Relaxed crystal structures

ZrRhIn (P-62m), relaxed in r2SCAN:
{"group": "P-62m", "cell": {"a": 7.611, "c": 3.376}, "sites": [["Zr", "3f", 0.3951, 0, 0], ["Rh", "1a", 0, 0, 0], ["Rh", "2d", "1/3", "2/3", 0.5], ["In", "3g", 0.7258, 0, 0.5]]}

Nb6Mo3PtIn2 (P42/mmc), relaxed in r2SCAN:
{"group": "P4_2/mmc", "cell": {"a": 5.187, "c": 15.573}, "sites": [["Pt", "2c", 0, 0.5, 0], ["In", "4i", 0, 0.5, 0.3314], ["Nb", "4k", 0.2544, 0.5, 0.5], ["Nb", "8p", 0.5, 0.2462, 0.3376], ["Mo", "2e", 0, 0, 0.25], ["Mo", "4g", 0, 0, 0.0793]]}

ZrCoIn (P-62m), relaxed in r2SCAN:
{"group": "P-62m", "cell": {"a": 7.387, "c": 3.376}, "sites": [["Zr", "3f", 0.3991, 0, 0], ["Co", "1a", 0, 0, 0], ["Co", "2d", "1/3", "2/3", 0.5], ["In", "3g", 0.7327, 0, 0.5]]}

Zr3Ru2CuIn3 (P-62m), relaxed in r2SCAN:
{"group": "P-62m", "cell": {"a": 7.552, "c": 3.387}, "sites": [["Zr", "3f", 0.4053, 0, 0], ["Cu", "1a", 0, 0, 0], ["Ru", "2d", "1/3", "2/3", 0.5], ["In", "3g", 0.7372, 0, 0.5]]}

Hg2In4Sn3 (I4/mmm), relaxed in r2SCAN:
{"group": "I4/mmm", "cell": {"a": 3.264, "c": 44.399}, "sites": [["Sn", "2a", 0, 0, 0], ["Hg", "4e", 0, 0, 0.4451], ["In", "4e", 0, 0, 0.1083], ["Sn", "4e", 0, 0, 0.3345], ["In", "4e", 0, 0, 0.2218]]}

HgInPb3Bi (P-6), relaxed in LDA:
{"group": "P-6", "cell": {"a": 5.86, "c": 5.526}, "sites": [["Pb", "3j", 0.3296, 0.3313, 0], ["Hg", "1b", 0, 0, 0.5], ["In", "1d", "1/3", "2/3", 0.5], ["Bi", "1f", "2/3", "1/3", 0.5]]}

Zr3RhIr2In3 (P-62m), relaxed in r2SCAN:
{"group": "P-62m", "cell": {"a": 7.693, "c": 3.301}, "sites": [["Zr", "3f", 0.3948, 0, 0], ["Rh", "1a", 0, 0, 0], ["Ir", "2d", "1/3", "2/3", 0.5], ["In", "3g", 0.7254, 0, 0.5]]}

ZrIrIn (P-62m), relaxed in r2SCAN:
{"group": "P-62m", "cell": {"a": 7.683, "c": 3.324}, "sites": [["Zr", "3f", 0.3903, 0, 0], ["Ir", "1a", 0, 0, 0], ["Ir", "2d", "1/3", "2/3", 0.5], ["In", "3g", 0.7216, 0, 0.5]]}

Zr3Rh2IrIn3 (P-6), relaxed in LDA:
{"group": "P-6", "cell": {"a": 7.52, "c": 3.3}, "sites": [["Zr", "3j", 0.396, 0.0032, 0], ["Rh", "1a", 0, 0, 0], ["Rh", "1d", "1/3", "2/3", 0.5], ["Ir", "1f", "2/3", "1/3", 0.5], ["In", "3k", 0.7232, -0.0042, 0.5]]}

ScNiIn (P-62m), relaxed in LDA:
{"group": "P-62m", "cell": {"a": 7.161, "c": 3.369}, "sites": [["Sc", "3f", 0.4039, 0, 0], ["Ni", "1a", 0, 0, 0], ["Ni", "2d", "1/3", "2/3", 0.5], ["In", "3g", 0.7329, 0, 0.5]]}

Zr3RuRhPtIn3 (P-6), relaxed in LDA:
{"group": "P-6", "cell": {"a": 7.56, "c": 3.285}, "sites": [["Zr", "3j", 0.4008, 0.0163, 0], ["Rh", "1a", 0, 0, 0], ["Pt", "1d", "1/3", "2/3", 0.5], ["Ru", "1f", "2/3", "1/3", 0.5], ["In", "3k", 0.7217, -0.0054, 0.5]]}

ScZr2Rh2PtIn3 (Amm2), relaxed in LDA:
{"group": "Amm2", "cell": {"a": 3.403, "b": 12.951, "c": 7.421}, "sites": [["Sc", "2a", 0, 0, 0.397], ["Zr", "4d", 0, 0.1996, 0.8042], ["Pt", "2a", 0, 0, -0.0048], ["Rh", "4e", 0.5, 0.3288, 0.0048], ["In", "2b", 0.5, 0, 0.7178], ["In", "4e", 0.5, 0.3649, 0.6424]]}

Hg2In4Pb3 (P-3m1), relaxed in r2SCAN:
{"group": "P-3m1", "cell": {"a": 3.651, "c": 21.778}, "sites": [["Pb", "1a", 0, 0, 0], ["In", "2d", "1/3", "2/3", 0.1176], ["Hg", "2d", "1/3", "2/3", 0.7822], ["In", "2c", 0, 0, 0.3177], ["Pb", "2d", "1/3", "2/3", 0.4363]]}

Zr3NiRuRhIn3 (P-6), relaxed in r2SCAN:
{"group": "P-6", "cell": {"a": 7.572, "c": 3.359}, "sites": [["Zr", "3j", 0.4001, 0.0149, 0], ["Rh", "1a", 0, 0, 0], ["Ni", "1d", "1/3", "2/3", 0.5], ["Ru", "1f", "2/3", "1/3", 0.5], ["In", "3k", 0.7135, -0.0148, 0.5]]}
